Relaxed structures from a DFT study of these cases:
- As in place of one Ni atom 0.3 Å below the Ni/Si-terminated NiSi(111) surface; axes b < a < c
- As in place of one Ni atom 0.5 Å below the Ni/Si-terminated NiSi(111) surface; axes b < a < c
- As in place of one Ni atom 1.7 Å below the Ni/Si-terminated NiSi(111) surface; axes b < a < c
- As in place of one Ni atom 4.0 Å below the Ni/Si-terminated NiSi(111) surface; axes b < a < c

They can include metastable forms, forms that only their symmetry keeps from distorting, and reference structures, such as a clean host or a free molecule. Many lattices were held, and may come from another functional. Learned potentials proposed many of the starting structures, and made any amorphous part.

A slab (1 As, 35 Ni and 40 Si atoms), relaxed in rev-vdW-DF2 with the first 26 atoms held:
76
Lattice="10.154 0 0 -0.47 7.5943 0 0 0 24.3" pbc="T T F"
Si 8.977 0.833 5.5
Si 3.665 4.63 5.5
Ni 1.128 0.699 5.714
Ni 5.97 4.496 5.714
Si 5.958 2.223 5.849
Si 0.646 6.02 5.849
Si 3.379 1.497 5.925
Si 8.221 5.294 5.925
Ni 8.209 3.022 6.06
Ni 2.897 6.819 6.06
Si 0.36 2.887 6.274
Si 5.202 6.684 6.274
Ni 7.278 0.711 7.01
Ni 1.966 4.508 7.01
Ni 4.285 3.147 7.279
Ni 9.127 6.944 7.279
Si 1.049 0.97 8.015
Si 5.891 4.768 8.015
Ni 3.354 0.836 8.229
Ni 8.196 4.633 8.229
Si 5.605 1.635 8.44
Si 8.184 2.361 8.365
Si 0.293 5.432 8.44
Si 2.872 6.158 8.365
Ni 0.281 3.159 8.575
Ni 5.123 6.956 8.575
Si 2.586 3.023 8.768
Si 7.43 6.822 8.781
Ni 9.495 0.858 9.56
Ni 4.193 4.652 9.558
Ni 6.501 3.285 9.802
Ni 1.192 7.092 9.8
Si 3.251 1.14 10.518
Si 8.1 4.931 10.513
Ni 5.566 1.007 10.746
Ni 0.262 4.803 10.756
Si 0.216 2.535 10.875
Si 5.075 6.338 10.865
Si 7.793 1.773 11.028
Si 2.509 5.585 10.971
Ni 2.471 3.308 11.084
Ni 7.335 7.106 11.115
Si 4.785 3.158 11.318
Si 9.646 6.961 11.302
Ni 1.541 1.021 12.015
Ni 6.376 4.8 11.991
Ni 8.68 3.473 12.281
Ni 3.4 7.276 12.3
Si 5.472 1.324 13.079
Si 0.113 5.077 13.097
Ni 2.428 4.94 13.262
Si 10.021 1.937 13.414
Si 2.383 2.679 13.417
Si 4.667 5.676 13.372
Si 7.216 6.454 13.408
Ni 7.779 1.167 13.464
Ni 4.676 3.437 13.626
Ni 9.48 7.247 13.568
Si 6.962 3.379 13.812
Si 1.658 7.136 13.776
Ni 3.714 1.211 14.588
Ni 8.514 4.986 14.625
Ni 5.407 7.364 14.692
Ni 0.635 3.587 14.86
Ni 9.828 1.305 15.631
Si 2.098 5.198 15.645
Ni 4.469 5.152 15.599
Si 4.591 2.936 15.948
Si 8.435 3.091 15.867
Si 6.68 5.745 15.914
Si 9.434 6.63 15.906
Si 7.643 0.63 15.957
Si 1.992 2.149 15.986
Ni 1.367 7.471 15.971
Si 3.607 7.149 16.218
As 6.603 2.359 17.313

A slab (1 As, 35 Ni and 40 Si atoms), relaxed in rev-vdW-DF2 with the first 26 atoms held:
76
Lattice="10.154 0 0 -0.47 7.5943 0 0 0 24.3" pbc="T T F"
Si 8.977 0.833 5.5
Si 3.665 4.63 5.5
Ni 1.128 0.699 5.714
Ni 5.97 4.496 5.714
Si 5.958 2.223 5.849
Si 0.646 6.02 5.849
Si 3.379 1.497 5.925
Si 8.221 5.294 5.925
Ni 8.209 3.022 6.06
Ni 2.897 6.819 6.06
Si 0.36 2.887 6.274
Si 5.202 6.684 6.274
Ni 7.278 0.711 7.01
Ni 1.966 4.508 7.01
Ni 4.285 3.147 7.279
Ni 9.127 6.944 7.279
Si 1.049 0.97 8.015
Si 5.891 4.768 8.015
Ni 3.354 0.836 8.229
Ni 8.196 4.633 8.229
Si 5.605 1.635 8.44
Si 8.184 2.361 8.365
Si 0.293 5.432 8.44
Si 2.872 6.158 8.365
Ni 0.281 3.159 8.575
Ni 5.123 6.956 8.575
Si 2.584 3.022 8.773
Si 7.427 6.812 8.766
Ni 9.505 0.857 9.544
Ni 4.19 4.647 9.556
Ni 6.481 3.289 9.808
Ni 1.182 7.095 9.807
Si 3.239 1.14 10.527
Si 8.077 4.927 10.521
Ni 5.558 0.999 10.76
Ni 0.246 4.807 10.754
Si 7.812 1.78 10.929
Si 0.216 2.531 10.888
Si 2.503 5.578 10.942
Si 5.071 6.313 10.893
Ni 2.463 3.306 11.089
Ni 7.31 7.091 11.064
Si 4.778 3.174 11.345
Si 9.626 6.986 11.32
Ni 1.531 1.019 12.043
Ni 6.377 4.787 12.056
Ni 8.683 3.459 12.273
Ni 3.387 7.26 12.279
Si 5.429 1.297 13.087
Si 0.132 5.095 13.067
Ni 7.736 1.1 13.163
Ni 2.428 4.951 13.223
Si 2.402 2.682 13.429
Si 7.243 6.452 13.373
Si 9.99 1.963 13.475
Si 4.672 5.721 13.473
Ni 9.507 7.29 13.629
Ni 4.701 3.454 13.67
Si 1.696 7.152 13.796
Si 7.018 3.282 13.871
Ni 8.568 5.027 14.542
Ni 3.751 1.219 14.626
Ni 0.702 3.625 14.829
Ni 5.527 7.395 14.831
Si 7.72 1.037 15.534
Si 2.215 5.209 15.617
Ni 4.616 5.219 15.728
Ni 9.92 1.439 15.769
Si 2.003 2.167 16.042
Si 4.345 3.035 16.006
Si 8.268 3.303 16.019
Si 6.943 5.916 15.992
Si 9.376 6.736 15.975
Ni 1.402 7.456 15.992
Si 3.663 7.204 16.296
As 6.227 3.981 17.438

A slab (1 As, 35 Ni and 40 Si atoms), relaxed in rev-vdW-DF2 with the first 26 atoms held:
76
Lattice="10.154 0 0 -0.47 7.5943 0 0 0 24.3" pbc="T T F"
Si 8.977 0.833 5.5
Si 3.665 4.63 5.5
Ni 1.128 0.699 5.714
Ni 5.97 4.496 5.714
Si 5.958 2.223 5.849
Si 0.646 6.02 5.849
Si 3.379 1.497 5.925
Si 8.221 5.294 5.925
Ni 8.209 3.022 6.06
Ni 2.897 6.819 6.06
Si 0.36 2.887 6.274
Si 5.202 6.684 6.274
Ni 7.278 0.711 7.01
Ni 1.966 4.508 7.01
Ni 4.285 3.147 7.279
Ni 9.127 6.944 7.279
Si 1.049 0.97 8.015
Si 5.891 4.768 8.015
Ni 3.354 0.836 8.229
Ni 8.196 4.633 8.229
Si 5.605 1.635 8.44
Si 8.184 2.361 8.365
Si 0.293 5.432 8.44
Si 2.872 6.158 8.365
Ni 0.281 3.159 8.575
Ni 5.123 6.956 8.575
Si 2.585 3.025 8.771
Si 7.43 6.823 8.784
Ni 9.505 0.857 9.557
Ni 4.196 4.653 9.553
Ni 6.511 3.293 9.797
Ni 1.186 7.094 9.802
Si 3.239 1.141 10.525
Si 8.104 4.925 10.524
Ni 5.566 1.008 10.717
Ni 0.265 4.798 10.77
Si 0.218 2.52 10.925
Si 2.51 5.583 10.945
Si 5.068 6.338 10.873
Si 7.814 1.775 10.997
Ni 2.472 3.306 11.085
Ni 7.328 7.101 11.11
Si 4.795 3.175 11.294
Si 9.644 6.97 11.315
Ni 6.379 4.825 12.008
Ni 1.549 1.025 12.057
Ni 8.703 3.466 12.292
Ni 3.389 7.265 12.275
Si 5.483 1.316 13.015
Si 0.11 5.09 13.114
Ni 2.415 4.947 13.216
Ni 7.771 1.189 13.348
Si 2.407 2.679 13.42
Si 4.669 5.729 13.439
Si 7.295 6.47 13.417
Si 10 1.957 13.593
Ni 4.685 3.472 13.573
Ni 9.504 7.286 13.591
Si 7.015 3.409 13.788
Si 1.685 7.139 13.813
Ni 3.784 1.185 14.505
Ni 8.649 5.077 14.751
Ni 5.545 7.408 14.751
Ni 0.811 3.612 14.9
Si 2.311 5.233 15.605
Ni 4.677 5.177 15.684
Si 7.031 1.481 15.81
Si 4.601 2.949 15.941
Si 6.895 5.986 15.95
Si 9.521 7.118 15.901
Si 2.206 2.141 16.039
Ni 6.789 3.722 15.977
Ni 1.601 7.468 16.023
Si 9.127 3.171 16.114
Si 3.811 7.198 16.279
As 8.794 1.123 17.376

A slab (1 As, 35 Ni and 40 Si atoms), relaxed in rev-vdW-DF2 with the first 26 atoms held:
76
Lattice="10.154 0 0 -0.47 7.5943 0 0 0 24.3" pbc="T T F"
Si 8.977 0.833 5.5
Si 3.665 4.63 5.5
Ni 1.128 0.699 5.714
Ni 5.97 4.496 5.714
Si 5.958 2.223 5.849
Si 0.646 6.02 5.849
Si 3.379 1.497 5.925
Si 8.221 5.294 5.925
Ni 8.209 3.022 6.06
Ni 2.897 6.819 6.06
Si 0.36 2.887 6.274
Si 5.202 6.684 6.274
Ni 7.278 0.711 7.01
Ni 1.966 4.508 7.01
Ni 4.285 3.147 7.279
Ni 9.127 6.944 7.279
Si 1.049 0.97 8.015
Si 5.891 4.768 8.015
Ni 3.354 0.836 8.229
Ni 8.196 4.633 8.229
Si 5.605 1.635 8.44
Si 8.184 2.361 8.365
Si 0.293 5.432 8.44
Si 2.872 6.158 8.365
Ni 0.281 3.159 8.575
Ni 5.123 6.956 8.575
Si 2.585 3.018 8.768
Si 7.427 6.82 8.778
Ni 4.189 4.653 9.543
Ni 9.502 0.854 9.559
Ni 6.494 3.294 9.794
Ni 1.174 7.094 9.801
Si 3.238 1.132 10.522
Si 8.088 4.926 10.529
Ni 5.558 1 10.748
Ni 0.248 4.802 10.756
Si 0.217 2.526 10.9
Si 2.501 5.582 10.934
Si 5.065 6.324 10.877
Si 7.808 1.778 10.962
Ni 2.468 3.302 11.075
Ni 7.315 7.097 11.098
Si 4.786 3.176 11.301
Si 9.631 6.979 11.336
Ni 1.54 1.022 12.045
Ni 6.372 4.805 12.027
Ni 8.701 3.449 12.286
Ni 3.383 7.261 12.284
Si 5.458 1.297 13.068
Si 0.112 5.118 13.078
Ni 2.433 4.954 13.198
Ni 7.76 1.139 13.259
Si 2.42 2.678 13.395
Si 7.295 6.434 13.418
Si 10 1.944 13.524
Si 4.675 5.727 13.456
Ni 4.682 3.47 13.592
Ni 9.534 7.282 13.656
Si 7.012 3.372 13.809
Si 1.692 7.135 13.803
Ni 3.769 1.229 14.6
Ni 8.606 4.941 14.639
Ni 0.772 3.632 14.771
Ni 5.535 7.387 14.803
Si 7.37 1.406 15.631
Si 2.253 5.199 15.596
Ni 4.676 5.193 15.726
Si 6.974 5.94 15.939
Si 9.029 7.584 15.898
Si 2.197 2.292 16.026
Si 4.671 2.957 15.957
Ni 1.385 7.49 15.986
Ni 6.906 3.616 16.069
Si 9.281 2.936 16.152
Si 3.64 7.173 16.238
As 0.591 1.32 17.626

A slab (1 As, 35 Ni and 40 Si atoms), relaxed in rev-vdW-DF2 with the first 26 atoms held:
76
Lattice="10.154 0 0 -0.47 7.5943 0 0 0 24.3" pbc="T T F"
Si 8.977 0.833 5.5
Si 3.665 4.63 5.5
Ni 1.128 0.699 5.714
Ni 5.97 4.496 5.714
Si 5.958 2.223 5.849
Si 0.646 6.02 5.849
Si 3.379 1.497 5.925
Si 8.221 5.294 5.925
Ni 8.209 3.022 6.06
Ni 2.897 6.819 6.06
Si 0.36 2.887 6.274
Si 5.202 6.684 6.274
Ni 7.278 0.711 7.01
Ni 1.966 4.508 7.01
Ni 4.285 3.147 7.279
Ni 9.127 6.944 7.279
Si 1.049 0.97 8.015
Si 5.891 4.768 8.015
Ni 3.354 0.836 8.229
Ni 8.196 4.633 8.229
Si 5.605 1.635 8.44
Si 8.184 2.361 8.365
Si 0.293 5.432 8.44
Si 2.872 6.158 8.365
Ni 0.281 3.159 8.575
Ni 5.123 6.956 8.575
Si 2.582 3.021 8.766
Si 7.428 6.822 8.777
Ni 4.196 4.631 9.544
Ni 9.503 0.856 9.555
Ni 6.485 3.286 9.833
Ni 1.185 7.099 9.801
Si 3.243 1.141 10.522
Si 8.079 4.933 10.522
Ni 5.554 0.999 10.742
Ni 0.242 4.8 10.738
Si 0.217 2.528 10.898
Si 2.502 5.562 10.916
Si 5.077 6.304 10.874
Si 7.817 1.776 10.958
Ni 2.462 3.306 11.078
Ni 7.323 7.099 11.103
Si 9.646 6.981 11.315
Si 4.779 3.19 11.376
Ni 1.563 1.042 12.064
Ni 6.384 4.828 12.059
Ni 3.395 7.225 12.226
Ni 8.682 3.467 12.286
Si 5.447 1.236 13.05
Si 0.154 5.065 13.066
Ni 2.481 4.952 13.235
Ni 7.756 1.151 13.258
Si 2.429 2.689 13.426
Si 7.286 6.469 13.423
Si 10.006 1.991 13.497
Si 4.704 5.762 13.514
Ni 9.522 7.29 13.587
Ni 4.677 3.45 13.674
Si 1.665 7.105 13.724
Si 6.992 3.332 13.83
Ni 8.643 4.993 14.6
Ni 0.809 3.642 14.889
Ni 5.626 7.418 14.894
As 4.055 1.287 15.211
Si 2.311 5.284 15.578
Si 7.647 1.394 15.652
Ni 10.01 1.374 15.711
Ni 4.692 5.206 15.77
Si 9.512 6.721 15.938
Ni 6.76 3.632 16.036
Si 6.978 5.93 15.999
Ni 1.549 7.536 15.952
Si 9.043 3.386 16.316
Si 1.893 2.312 16.415
Si 4.535 3.182 16.644
Si 3.701 6.904 16.846

A slab (1 As, 35 Ni and 40 Si atoms), relaxed in rev-vdW-DF2 with the first 26 atoms held:
76
Lattice="10.154 0 0 -0.47 7.5943 0 0 0 24.3" pbc="T T F"
Si 8.977 0.833 5.5
Si 3.665 4.63 5.5
Ni 1.128 0.699 5.714
Ni 5.97 4.496 5.714
Si 5.958 2.223 5.849
Si 0.646 6.02 5.849
Si 3.379 1.497 5.925
Si 8.221 5.294 5.925
Ni 8.209 3.022 6.06
Ni 2.897 6.819 6.06
Si 0.36 2.887 6.274
Si 5.202 6.684 6.274
Ni 7.278 0.711 7.01
Ni 1.966 4.508 7.01
Ni 4.285 3.147 7.279
Ni 9.127 6.944 7.279
Si 1.049 0.97 8.015
Si 5.891 4.768 8.015
Ni 3.354 0.836 8.229
Ni 8.196 4.633 8.229
Si 5.605 1.635 8.44
Si 8.184 2.361 8.365
Si 0.293 5.432 8.44
Si 2.872 6.158 8.365
Ni 0.281 3.159 8.575
Ni 5.123 6.956 8.575
Si 2.582 3.022 8.768
Si 7.428 6.822 8.777
Ni 4.197 4.63 9.544
Ni 9.503 0.856 9.556
Ni 6.488 3.287 9.832
Ni 1.183 7.098 9.802
Si 3.241 1.14 10.522
Si 8.081 4.934 10.523
Ni 5.553 1 10.736
Ni 0.245 4.801 10.74
Si 0.217 2.528 10.896
Si 2.503 5.56 10.916
Si 5.078 6.304 10.873
Si 7.817 1.776 10.962
Ni 2.466 3.303 11.083
Ni 7.323 7.1 11.103
Si 9.645 6.98 11.318
Si 4.783 3.19 11.371
Ni 1.56 1.039 12.062
Ni 6.385 4.83 12.06
Ni 3.395 7.225 12.223
Ni 8.684 3.468 12.285
Si 5.464 1.237 13.038
Si 0.151 5.065 13.069
Ni 2.478 4.948 13.235
Ni 7.763 1.152 13.27
Si 2.416 2.687 13.432
Si 7.284 6.471 13.425
Si 10.009 1.992 13.497
Si 4.7 5.765 13.511
Ni 9.525 7.29 13.596
Ni 4.684 3.456 13.666
Si 1.665 7.097 13.723
Si 6.996 3.333 13.831
Ni 8.636 4.993 14.596
Ni 0.802 3.642 14.897
Ni 5.61 7.425 14.895
As 4.01 1.339 15.151
Si 2.314 5.275 15.584
Si 7.634 1.397 15.661
Ni 9.997 1.376 15.711
Ni 4.686 5.211 15.766
Si 9.482 6.725 15.95
Ni 6.749 3.636 16.035
Si 6.969 5.932 16
Ni 1.532 7.527 15.951
Si 9.032 3.391 16.317
Si 1.875 2.307 16.438
Si 4.525 3.188 16.655
Si 3.703 6.942 16.801

A slab (1 As, 35 Ni and 40 Si atoms), relaxed in rev-vdW-DF2 with the first 26 atoms held:
76
Lattice="10.154 0 0 -0.47 7.5943 0 0 0 24.3" pbc="T T F"
Si 8.977 0.833 5.5
Si 3.665 4.63 5.5
Ni 1.128 0.699 5.714
Ni 5.97 4.496 5.714
Si 5.958 2.223 5.849
Si 0.646 6.02 5.849
Si 3.379 1.497 5.925
Si 8.221 5.294 5.925
Ni 8.209 3.022 6.06
Ni 2.897 6.819 6.06
Si 0.36 2.887 6.274
Si 5.202 6.684 6.274
Ni 7.278 0.711 7.01
Ni 1.966 4.508 7.01
Ni 4.285 3.147 7.279
Ni 9.127 6.944 7.279
Si 1.049 0.97 8.015
Si 5.891 4.768 8.015
Ni 3.354 0.836 8.229
Ni 8.196 4.633 8.229
Si 5.605 1.635 8.44
Si 8.184 2.361 8.365
Si 0.293 5.432 8.44
Si 2.872 6.158 8.365
Ni 0.281 3.159 8.575
Ni 5.123 6.956 8.575
Si 2.583 3.024 8.77
Si 7.427 6.819 8.775
Ni 9.506 0.853 9.549
Ni 4.191 4.64 9.552
Ni 6.481 3.293 9.802
Ni 1.194 7.096 9.816
Si 3.253 1.152 10.518
Si 8.064 4.941 10.518
Ni 0.232 4.796 10.73
Ni 5.571 1.017 10.8
Si 7.815 1.782 10.922
Si 0.222 2.52 10.896
Si 2.486 5.545 10.945
Si 5.051 6.332 10.876
Ni 2.452 3.299 11.089
Ni 7.31 7.094 11.099
Si 4.78 3.18 11.339
Si 9.64 6.975 11.315
Ni 6.354 4.834 12.047
Ni 1.564 1.036 12.07
Ni 3.346 7.246 12.23
Ni 8.685 3.467 12.252
Si 0.168 5.061 13.059
Ni 7.653 1.125 13.163
Si 5.254 1.262 13.184
Ni 2.471 4.937 13.277
Si 2.532 2.639 13.442
Si 7.267 6.466 13.427
Si 9.941 1.943 13.469
Si 4.673 5.802 13.469
Ni 4.707 3.494 13.627
Ni 9.514 7.266 13.587
Si 7.001 3.306 13.762
Si 1.678 7.135 13.775
Ni 8.596 4.951 14.512
Ni 0.706 3.594 14.839
Ni 5.578 7.426 14.878
Si 7.703 1.37 15.491
Ni 9.953 1.369 15.734
Si 2.159 5.206 15.673
Ni 4.57 5.233 15.705
Si 2.099 2.02 15.829
Si 4.287 3.025 15.889
Ni 6.67 3.591 15.946
Si 6.93 5.836 16.017
Si 9.289 6.702 15.973
Ni 1.364 7.39 15.966
Si 3.598 7.246 16.165
Si 9 3.429 16.278
As 5.739 1.364 17.012

A slab (1 As, 35 Ni and 40 Si atoms), relaxed in rev-vdW-DF2 with the first 26 atoms held:
76
Lattice="10.154 0 0 -0.47 7.5943 0 0 0 24.3" pbc="T T F"
Si 8.977 0.833 5.5
Si 3.665 4.63 5.5
Ni 1.128 0.699 5.714
Ni 5.97 4.496 5.714
Si 5.958 2.223 5.849
Si 0.646 6.02 5.849
Si 3.379 1.497 5.925
Si 8.221 5.294 5.925
Ni 8.209 3.022 6.06
Ni 2.897 6.819 6.06
Si 0.36 2.887 6.274
Si 5.202 6.684 6.274
Ni 7.278 0.711 7.01
Ni 1.966 4.508 7.01
Ni 4.285 3.147 7.279
Ni 9.127 6.944 7.279
Si 1.049 0.97 8.015
Si 5.891 4.768 8.015
Ni 3.354 0.836 8.229
Ni 8.196 4.633 8.229
Si 5.605 1.635 8.44
Si 8.184 2.361 8.365
Si 0.293 5.432 8.44
Si 2.872 6.158 8.365
Ni 0.281 3.159 8.575
Ni 5.123 6.956 8.575
Si 2.605 3.039 8.801
Si 7.416 6.829 8.773
Ni 9.507 0.799 9.549
Ni 4.201 4.667 9.574
Ni 6.505 3.306 9.795
Ni 1.185 7.093 9.831
Si 3.272 1.133 10.536
Si 8.053 5.001 10.466
Si 0.499 2.392 10.714
Ni 5.579 1.016 10.776
Si 7.794 1.682 10.831
Ni 0.261 4.76 10.826
Si 5.065 6.346 10.908
Si 2.519 5.599 10.989
Ni 2.544 3.323 11.163
Ni 7.353 7.071 11.187
Si 4.847 3.195 11.341
Si 9.673 6.928 11.385
Ni 1.613 0.994 12.118
Ni 6.368 4.862 12.072
As 8.823 3.286 12.309
Ni 3.428 7.286 12.315
Si 5.526 1.307 13.11
Ni 2.523 4.955 13.295
Si 0.259 5.157 13.283
Ni 7.803 1.161 13.366
Si 2.492 2.687 13.489
Si 4.724 5.81 13.55
Si 7.303 6.455 13.523
Ni 4.723 3.504 13.618
Si 0.064 1.87 13.712
Ni 9.552 7.246 13.678
Si 1.784 7.159 13.889
Si 6.989 3.433 13.989
Ni 3.854 1.211 14.623
Ni 8.675 5.074 14.839
Ni 5.656 7.455 14.935
Ni 0.851 3.649 15.003
Si 7.684 1.433 15.724
Si 2.366 5.236 15.721
Ni 4.723 5.207 15.781
Ni -0.081 1.434 15.923
Si 4.624 2.971 16.011
Si 2.23 2.147 16.119
Si 6.947 5.993 16.13
Si 9.477 6.818 16.114
Ni 1.527 7.466 16.086
Ni 6.824 3.669 16.168
Si 9.107 3.418 16.426
Si 3.786 7.225 16.368

A slab (1 As, 35 Ni and 40 Si atoms), relaxed in rev-vdW-DF2 with the first 26 atoms held:
76
Lattice="10.154 0 0 -0.47 7.5943 0 0 0 24.3" pbc="T T F"
Si 8.977 0.833 5.5
Si 3.665 4.63 5.5
Ni 1.128 0.699 5.714
Ni 5.97 4.496 5.714
Si 5.958 2.223 5.849
Si 0.646 6.02 5.849
Si 3.379 1.497 5.925
Si 8.221 5.294 5.925
Ni 8.209 3.022 6.06
Ni 2.897 6.819 6.06
Si 0.36 2.887 6.274
Si 5.202 6.684 6.274
Ni 7.278 0.711 7.01
Ni 1.966 4.508 7.01
Ni 4.285 3.147 7.279
Ni 9.127 6.944 7.279
Si 1.049 0.97 8.015
Si 5.891 4.768 8.015
Ni 3.354 0.836 8.229
Ni 8.196 4.633 8.229
Si 5.605 1.635 8.44
Si 8.184 2.361 8.365
Si 0.293 5.432 8.44
Si 2.872 6.158 8.365
Ni 0.281 3.159 8.575
Ni 5.123 6.956 8.575
Si 2.58 3.024 8.772
Si 7.434 6.817 8.782
Ni 9.51 0.85 9.559
Ni 4.192 4.649 9.559
Ni 6.515 3.281 9.837
Ni 1.181 7.089 9.804
Si 3.216 1.15 10.521
Si 8.092 4.871 10.54
Ni 5.547 1.022 10.733
Ni 0.23 4.809 10.745
Si 0.112 2.578 10.95
Si 5.026 6.36 10.868
Si 7.855 1.797 10.996
Si 2.487 5.569 10.963
Ni 2.427 3.304 11.086
Ni 7.311 7.091 11.088
Si 4.75 3.174 11.334
Si 9.619 6.943 11.303
Ni 1.5 1.019 12.017
Ni 6.3 4.842 11.961
Ni 3.347 7.267 12.282
Si 5.384 1.276 13.039
Si 0.11 5.039 13.044
Ni 7.699 1.085 13.217
Ni 2.432 4.936 13.28
Si 9.902 1.956 13.392
Si 2.428 2.657 13.411
Si 4.656 5.739 13.414
Si 7.24 6.426 13.395
As 7.159 3.368 13.633
Ni 9.487 7.262 13.579
Ni 4.686 3.458 13.66
Si 1.639 7.14 13.774
Ni 3.74 1.159 14.608
Ni 8.609 5.019 14.619
Ni 0.642 3.59 14.775
Ni 5.525 7.401 14.784
Si 7.648 1.261 15.6
Si 2.089 5.236 15.617
Ni 4.528 5.22 15.65
Ni 9.91 1.38 15.706
Ni 6.609 3.556 15.893
Si 1.972 2.131 15.993
Si 4.201 3.07 16.019
Si 6.824 5.833 15.996
Si 9.308 6.742 15.978
Ni 1.354 7.446 15.976
Si 8.928 3.396 16.262
Si 3.619 7.152 16.358
Si 5.591 1.344 16.818
